Relaxed structures from a DFT study of interstitial Na at the inversion domain boundary of the type IDB* on (10-10) in ZnO (P63mc)

They can include metastable forms and reference structures, such as a clean host or a free molecule. Learned potentials proposed many of the starting structures, and made any amorphous part.

A guest at one site (NaO144Zn144, charge +1), relaxed in r2SCAN:
289
Lattice="9.7068 0 0 0 10.4233 0 0 0 33.7427" pbc="T T T"
Zn 3.246 5.204 0.849
Zn 9.697 5.204 0.849
Zn 3.281 10.388 0.787
Zn 9.662 10.388 0.787
O 3.258 3.227 0.851
O 6.472 3.203 0.876
O 9.685 3.227 0.851
Zn 6.472 5.182 0.859
O 0 8.417 0.865
O 3.236 8.417 0.865
O 6.472 8.427 0.864
Zn 6.472 10.404 0.866
O 1.618 0.658 1.623
Zn 1.618 2.646 1.727
O 4.843 0.591 1.817
O 8.101 0.591 1.817
Zn 4.853 2.572 1.788
Zn 8.09 2.572 1.788
O 1.618 5.799 1.812
O 4.856 5.808 1.817
O 8.087 5.808 1.817
Zn 1.618 7.778 1.778
Zn 4.86 7.784 1.774
Zn 8.083 7.784 1.775
Zn 1.618 0.102 3.402
O 1.618 3.145 3.654
O 4.848 3.167 3.679
O 8.095 3.167 3.679
Zn 1.618 5.131 3.657
Zn 4.864 5.143 3.663
Zn 8.079 5.143 3.663
O 1.618 8.437 3.657
O 4.861 8.409 3.66
O 8.082 8.409 3.66
Zn 4.839 10.388 3.678
Zn 8.104 10.388 3.678
Zn 3.292 7.696 4.546
Zn 9.65 7.696 4.546
O 0.052 0.537 4.638
O 3.184 0.537 4.638
O 6.471 0.578 4.616
Zn 0.001 2.537 4.603
Zn 3.235 2.537 4.603
Zn 6.471 2.558 4.61
O 0.005 5.756 4.613
O 3.231 5.756 4.613
O 6.471 5.8 4.598
Zn 6.471 7.772 4.586
Na 1.618 9.51 5.513
O 3.244 3.168 6.479
O 6.471 3.245 6.461
O 9.698 3.168 6.479
Zn 0.001 5.156 6.501
Zn 3.235 5.156 6.501
Zn 6.471 5.224 6.484
O 0.005 8.444 6.466
O 3.231 8.444 6.466
O 6.471 8.408 6.464
Zn 6.471 10.378 6.483
Zn 3.419 0.096 6.638
Zn 9.523 0.096 6.638
O 1.618 0.531 7.365
Zn 1.618 2.604 7.396
Zn 4.888 2.697 7.443
Zn 8.055 2.697 7.443
O 1.618 5.758 7.421
O 4.843 5.787 7.405
O 8.099 5.787 7.405
Zn 4.847 7.811 7.386
Zn 8.096 7.811 7.386
O 4.966 0.657 7.491
O 7.977 0.657 7.491
Zn 1.618 7.753 7.456
O 1.618 2.649 9.348
O 4.853 7.883 9.343
O 8.089 7.883 9.343
Zn 1.618 0.626 9.378
O 4.859 2.704 9.391
O 8.083 2.704 9.391
Zn 1.618 5.829 9.416
Zn 4.851 5.855 9.39
Zn 8.091 5.855 9.39
O 1.618 7.863 9.386
Zn 4.878 0.689 9.471
Zn 8.064 0.689 9.471
O 0 0.042 10.282
O 3.235 0.042 10.282
O 6.471 0.033 10.344
Zn 0.015 3.272 10.299
Zn 3.22 3.272 10.299
Zn 6.471 3.306 10.33
O 3.24 5.248 10.297
O 9.702 5.248 10.297
O 6.471 5.276 10.295
Zn 3.247 8.483 10.288
Zn 6.471 8.477 10.279
Zn 9.695 8.483 10.288
O 3.238 7.861 12.149
O 6.471 7.866 12.148
O 9.704 7.862 12.149
Zn 0.005 0.67 12.179
Zn 3.23 0.67 12.179
Zn 6.471 0.675 12.222
O 0.003 2.644 12.155
O 3.232 2.644 12.155
O 6.471 2.649 12.173
Zn 3.237 5.888 12.181
Zn 6.471 5.895 12.186
Zn 9.705 5.888 12.181
O 1.617 0.034 13.087
O 4.842 0.038 13.097
O 8.1 0.038 13.097
Zn 1.617 3.273 13.104
Zn 4.846 3.274 13.105
Zn 8.096 3.274 13.105
O 1.617 5.25 13.085
O 4.853 5.251 13.088
O 8.089 5.251 13.088
Zn 1.617 8.479 13.094
Zn 4.854 8.484 13.098
Zn 8.088 8.484 13.098
O 1.617 7.851 14.95
Zn 1.617 0.661 14.968
Zn 4.849 0.664 14.977
Zn 8.093 0.664 14.977
O 1.617 2.639 14.956
O 4.851 2.64 14.959
O 8.091 2.64 14.959
Zn 1.617 5.875 14.967
Zn 4.853 5.875 14.97
Zn 8.089 5.875 14.97
O 4.853 7.852 14.953
O 8.088 7.852 14.953
O 0.003 0.031 15.889
O 3.232 0.031 15.889
O 6.471 0.033 15.886
Zn 0.001 3.268 15.9
Zn 3.234 3.268 15.9
Zn 6.471 3.267 15.897
O 0 5.244 15.885
O 3.234 5.244 15.885
O 6.471 5.244 15.886
Zn 0 8.477 15.894
Zn 3.234 8.477 15.894
Zn 6.471 8.479 15.895
Zn 0.001 0.66 17.764
Zn 3.234 0.66 17.764
Zn 6.471 0.66 17.762
O 0 2.637 17.756
O 3.235 2.637 17.756
O 6.471 2.637 17.754
Zn 0 5.872 17.761
Zn 3.235 5.872 17.761
Zn 6.471 5.872 17.761
O 0 7.849 17.752
O 3.235 7.849 17.752
O 6.471 7.849 17.752
O 1.618 0.031 18.686
O 4.853 0.032 18.683
O 8.089 0.032 18.683
Zn 1.618 3.267 18.691
Zn 4.853 3.267 18.69
Zn 8.088 3.267 18.69
O 1.618 5.244 18.684
O 4.853 5.244 18.683
O 8.089 5.244 18.683
Zn 1.618 8.478 18.688
Zn 4.853 8.478 18.688
Zn 8.089 8.478 18.688
Zn 1.618 0.663 20.556
Zn 4.853 0.663 20.555
Zn 8.089 0.663 20.555
O 1.618 2.641 20.554
O 4.853 2.641 20.553
O 8.089 2.641 20.553
Zn 1.618 5.875 20.555
Zn 4.853 5.875 20.555
Zn 8.089 5.875 20.555
O 1.618 7.852 20.551
O 4.853 7.852 20.551
O 8.089 7.852 20.551
O 0 0.037 21.48
O 3.236 0.037 21.48
O 6.471 0.037 21.479
Zn 0 3.276 21.477
Zn 3.236 3.276 21.477
Zn 6.471 3.276 21.476
O 0 5.249 21.481
O 3.235 5.249 21.481
O 6.471 5.249 21.48
Zn 0 8.487 21.475
Zn 3.235 8.487 21.475
Zn 6.471 8.487 21.475
O 0.001 2.644 23.347
O 3.235 2.644 23.347
O 6.471 2.644 23.347
O 0.001 7.855 23.346
O 3.235 7.855 23.346
O 6.471 7.855 23.345
Zn 0.001 0.665 23.353
Zn 3.235 0.665 23.353
Zn 6.471 0.665 23.353
Zn 0.001 5.876 23.355
Zn 3.235 5.876 23.355
Zn 6.471 5.876 23.354
Zn 4.853 8.458 24.25
Zn 8.089 8.458 24.25
O 1.618 0.063 24.264
O 4.853 0.062 24.261
O 8.089 0.062 24.261
Zn 1.618 3.248 24.253
Zn 4.853 3.248 24.251
Zn 8.089 3.248 24.251
O 1.618 5.276 24.267
O 4.853 5.276 24.265
O 8.089 5.276 24.265
Zn 1.618 8.459 24.252
Zn 1.618 0.033 26.226
Zn 4.852 0.033 26.222
Zn 8.091 0.033 26.222
O 1.618 3.217 26.225
O 4.853 3.217 26.222
O 8.091 3.217 26.222
Zn 1.618 5.245 26.23
Zn 4.853 5.245 26.228
Zn 8.09 5.245 26.228
O 1.618 8.428 26.224
O 4.853 8.428 26.222
O 8.09 8.428 26.222
O 0 0.633 27.14
O 3.237 0.633 27.14
O 6.472 0.634 27.132
Zn 0 2.613 27.124
Zn 3.236 2.613 27.124
Zn 6.472 2.613 27.119
O 0 5.845 27.146
O 3.236 5.845 27.146
O 6.472 5.844 27.143
Zn 0 7.824 27.123
Zn 3.236 7.824 27.123
Zn 6.472 7.823 27.119
O 0 3.232 29.01
O 3.237 3.232 29.01
O 6.472 3.233 29.004
Zn 0 5.205 29.006
Zn 3.237 5.205 29.006
Zn 6.472 5.205 29.003
O 0 8.443 29.01
O 3.237 8.443 29.01
O 6.472 8.441 29.006
Zn 3.238 10.417 28.999
Zn 6.472 10.414 28.987
Zn 9.706 10.417 28.999
O 1.618 0.626 29.927
O 4.86 0.625 29.927
O 8.084 0.625 29.927
Zn 1.618 2.603 29.923
Zn 4.857 2.603 29.921
Zn 8.086 2.603 29.921
O 1.618 5.837 29.942
O 4.855 5.835 29.942
O 8.088 5.835 29.942
Zn 1.618 7.814 29.923
Zn 4.855 7.812 29.922
Zn 8.089 7.812 29.922
O 1.618 3.225 31.808
O 4.862 3.226 31.803
O 8.081 3.226 31.803
Zn 1.618 5.201 31.795
Zn 4.858 5.202 31.796
Zn 8.086 5.202 31.796
O 1.618 8.44 31.807
O 4.857 8.435 31.807
O 8.087 8.435 31.807
Zn 1.618 10.417 31.778
Zn 4.872 10.411 31.775
Zn 8.072 10.411 31.775
O 3.249 0.62 32.701
O 9.694 0.62 32.701
Zn 3.243 2.597 32.71
Zn 6.472 2.592 32.729
Zn 9.7 2.597 32.71
O 0 5.828 32.74
O 3.237 5.828 32.74
Zn 0 7.803 32.714
Zn 3.236 7.803 32.714
Zn 6.472 7.801 32.724
O 6.472 0.613 32.754
O 6.472 5.824 32.753

A guest at one site (NaO144Zn144, charge +1), relaxed in r2SCAN:
289
Lattice="9.7068 0 0 0 10.4233 0 0 0 33.7427" pbc="T T T"
O 6.471 3.236 0.833
Zn 3.239 5.208 0.842
Zn 6.471 5.213 0.821
Zn 9.704 5.208 0.842
Zn 6.471 0.002 0.866
O 0.007 3.228 0.874
O 3.229 3.228 0.874
O 0.003 8.44 0.864
O 3.234 8.44 0.864
O 6.471 8.451 0.858
Zn 0 10.415 0.855
Zn 3.236 10.415 0.855
Zn 4.866 2.592 1.741
Zn 8.077 2.592 1.741
O 1.618 0.611 1.817
O 4.846 0.62 1.822
O 8.097 0.62 1.822
Zn 1.618 2.586 1.79
O 1.618 5.821 1.795
O 4.861 5.845 1.776
O 8.082 5.845 1.776
Zn 1.618 7.799 1.77
Zn 4.858 7.824 1.774
Zn 8.085 7.824 1.774
O 4.917 3.244 3.618
O 8.026 3.244 3.618
Zn 1.618 5.149 3.629
Zn 4.897 5.226 3.622
Zn 8.046 5.226 3.622
O 1.618 3.159 3.709
O 1.618 8.432 3.66
O 4.85 8.441 3.663
O 8.093 8.441 3.663
Zn 1.618 10.4 3.656
Zn 4.833 10.419 3.679
Zn 8.11 10.419 3.679
Zn 3.35 2.677 4.531
Zn 9.593 2.677 4.531
O 3.241 5.78 4.549
O 9.702 5.78 4.549
Zn 0.002 7.753 4.533
Zn 3.234 7.753 4.533
O 6.471 0.59 4.614
Zn 6.471 2.557 4.601
O 6.471 5.842 4.625
Zn 6.471 7.823 4.595
O 0.021 0.641 4.685
O 3.215 0.641 4.685
Na 1.618 1.635 6.07
Zn 3.299 5.299 6.428
Zn 9.644 5.299 6.428
O 3.284 8.238 6.442
O 9.659 8.238 6.442
O 0.037 3.238 6.465
O 3.199 3.238 6.465
O 6.471 3.173 6.47
Zn 6.471 5.147 6.478
O 6.471 8.437 6.475
Zn 3.398 10.195 6.493
Zn 9.545 10.195 6.493
Zn 6.471 10.421 6.501
O 4.857 0.591 7.415
O 8.086 0.591 7.415
Zn 4.818 2.63 7.386
Zn 8.125 2.63 7.386
O 4.881 5.746 7.43
O 8.062 5.747 7.43
Zn 4.908 7.761 7.418
Zn 8.035 7.761 7.418
O 1.618 10.363 7.435
O 1.618 5.535 7.468
Zn 1.618 8.222 7.483
Zn 1.618 3.573 7.711
Zn 1.618 0.613 9.274
O 1.618 2.62 9.343
O 4.846 2.666 9.349
O 8.097 2.666 9.349
Zn 4.855 0.643 9.399
Zn 8.088 0.643 9.399
Zn 4.848 5.816 9.412
Zn 8.095 5.816 9.412
Zn 1.618 5.927 9.43
O 4.851 7.85 9.367
O 8.092 7.85 9.367
O 1.618 7.879 9.377
O 0.014 0.047 10.27
O 3.222 0.047 10.27
O 6.471 0.022 10.282
Zn 3.247 3.238 10.318
Zn 9.696 3.238 10.318
Zn 6.471 3.253 10.276
O 0.016 5.218 10.291
O 3.22 5.218 10.291
O 6.471 5.23 10.301
Zn 3.254 8.497 10.299
Zn 6.471 8.464 10.288
Zn 9.689 8.497 10.299
O 6.471 2.628 12.14
O 0 7.842 12.145
O 3.236 7.842 12.145
Zn 0.009 0.65 12.164
Zn 3.227 0.65 12.164
Zn 6.471 0.653 12.172
O 0.004 2.626 12.164
O 3.232 2.626 12.164
Zn 0 5.867 12.177
Zn 3.236 5.867 12.177
Zn 6.471 5.871 12.182
O 6.471 7.844 12.151
O 1.618 0.017 13.084
O 4.849 0.022 13.075
O 8.093 0.022 13.075
Zn 1.618 3.26 13.109
Zn 4.86 3.254 13.096
Zn 8.083 3.254 13.096
O 1.618 5.236 13.087
O 4.852 5.232 13.084
O 8.091 5.232 13.084
Zn 1.618 8.464 13.096
Zn 4.854 8.468 13.096
Zn 8.089 8.468 13.096
O 4.855 2.625 14.95
O 8.088 2.625 14.95
O 4.853 7.838 14.949
O 8.09 7.838 14.949
Zn 1.618 0.648 14.964
Zn 4.852 0.648 14.959
Zn 8.09 0.648 14.959
O 1.618 2.625 14.958
Zn 1.618 5.862 14.969
Zn 4.853 5.861 14.966
Zn 8.09 5.861 14.966
O 1.618 7.838 14.951
O -0.001 0.02 15.881
O 3.237 0.02 15.881
O 6.471 0.02 15.877
Zn 3.238 3.254 15.895
Zn 6.471 3.254 15.894
Zn 9.705 3.254 15.895
O 0 5.231 15.884
O 3.236 5.231 15.883
O 6.471 5.232 15.882
Zn 0 8.467 15.893
Zn 3.236 8.467 15.893
Zn 6.471 8.466 15.891
O 6.471 7.84 17.749
Zn 6.471 0.65 17.754
Zn 0 0.651 17.757
Zn 3.236 0.651 17.757
O -0.001 2.628 17.752
O 3.237 2.628 17.752
O 6.471 2.628 17.751
Zn 0 5.863 17.759
Zn 3.236 5.863 17.759
Zn 6.471 5.863 17.757
O 0 7.84 17.751
O 3.236 7.84 17.751
O 1.618 0.025 18.68
O 4.854 0.024 18.68
O 8.088 0.024 18.68
Zn 1.618 3.259 18.687
Zn 4.854 3.259 18.688
Zn 8.089 3.259 18.688
O 1.618 5.236 18.681
O 4.854 5.236 18.681
O 8.089 5.236 18.681
Zn 1.618 8.471 18.687
Zn 4.854 8.471 18.686
Zn 8.089 8.471 18.686
Zn 1.618 0.658 20.552
Zn 4.854 0.658 20.552
Zn 8.089 0.658 20.552
O 1.618 2.636 20.551
O 4.854 2.636 20.551
O 8.089 2.636 20.551
Zn 1.618 5.87 20.553
Zn 4.854 5.87 20.553
Zn 8.089 5.87 20.553
O 1.618 7.848 20.55
O 4.854 7.848 20.55
O 8.089 7.848 20.55
O 0 0.035 21.479
O 3.236 0.035 21.479
O 6.471 0.034 21.479
Zn 0 3.272 21.475
Zn 3.236 3.272 21.475
Zn 6.471 3.272 21.476
O 0 5.246 21.478
O 3.236 5.246 21.478
O 6.471 5.246 21.479
Zn 0 8.484 21.475
Zn 3.236 8.484 21.475
Zn 6.471 8.484 21.475
O 0 2.643 23.346
O 3.236 2.643 23.346
O 6.471 2.643 23.347
O 0 7.856 23.346
O 3.236 7.856 23.346
O 6.471 7.856 23.347
Zn 0 0.664 23.353
Zn 3.236 0.664 23.353
Zn 6.471 0.664 23.354
Zn 0 5.876 23.352
Zn 3.236 5.876 23.352
Zn 6.471 5.876 23.353
O 1.618 0.065 24.265
O 4.854 0.065 24.266
O 8.089 0.065 24.266
Zn 1.618 3.248 24.25
Zn 4.854 3.248 24.252
Zn 8.089 3.248 24.252
O 1.618 5.275 24.262
O 4.854 5.275 24.263
O 8.089 5.275 24.263
Zn 1.618 8.46 24.252
Zn 4.854 8.46 24.253
Zn 8.089 8.46 24.253
Zn 1.618 0.036 26.229
Zn 4.854 0.037 26.229
Zn 8.089 0.037 26.229
O 1.618 3.22 26.221
O 4.854 3.22 26.224
O 8.089 3.22 26.224
Zn 1.618 5.248 26.224
Zn 4.853 5.249 26.226
Zn 8.089 5.249 26.226
O 1.618 8.432 26.223
O 4.854 8.432 26.224
O 8.089 8.432 26.224
O 0 0.637 27.146
O 3.236 0.637 27.146
O 6.471 0.637 27.146
Zn 0.001 2.616 27.123
Zn 3.235 2.616 27.123
Zn 6.471 2.617 27.125
O 0.001 5.85 27.14
O 3.235 5.85 27.14
O 6.471 5.849 27.141
Zn 0 7.829 27.125
Zn 3.236 7.829 27.125
Zn 6.471 7.829 27.125
Zn 0 0.002 29.007
Zn 3.236 0.002 29.007
Zn 6.471 0.002 29.008
O 0.002 3.239 29.008
O 3.234 3.239 29.008
O 6.471 3.239 29.011
Zn 0.002 5.213 29
Zn 3.234 5.213 29
Zn 6.471 5.213 29.001
O 0.001 8.452 29.01
O 3.235 8.452 29.01
O 6.471 8.452 29.01
O 1.618 0.633 29.945
O 4.854 0.633 29.945
O 8.089 0.633 29.945
Zn 1.618 2.611 29.927
Zn 4.851 2.611 29.922
Zn 8.092 2.611 29.922
O 1.618 5.846 29.937
O 4.852 5.846 29.932
O 8.091 5.846 29.932
Zn 1.618 7.824 29.927
Zn 4.853 7.824 29.925
Zn 8.09 7.824 29.925
Zn 1.618 0.003 31.8
Zn 4.853 0.004 31.801
Zn 8.09 0.004 31.8
O 1.618 3.237 31.809
O 4.846 3.237 31.804
O 8.096 3.237 31.804
Zn 1.618 5.214 31.79
Zn 4.851 5.215 31.785
Zn 8.092 5.215 31.785
O 1.618 8.45 31.809
O 4.851 8.451 31.807
O 8.092 8.451 31.807
Zn 0.003 2.608 32.726
Zn 3.233 2.608 32.726
Zn 6.471 2.603 32.697
O 0 5.84 32.736
O 3.236 5.84 32.736
O 6.471 5.847 32.719
Zn 0 7.817 32.721
Zn 3.236 7.817 32.721
Zn 6.471 7.824 32.718
O 0.001 0.631 32.75
O 3.235 0.631 32.75
O 6.471 0.628 32.753
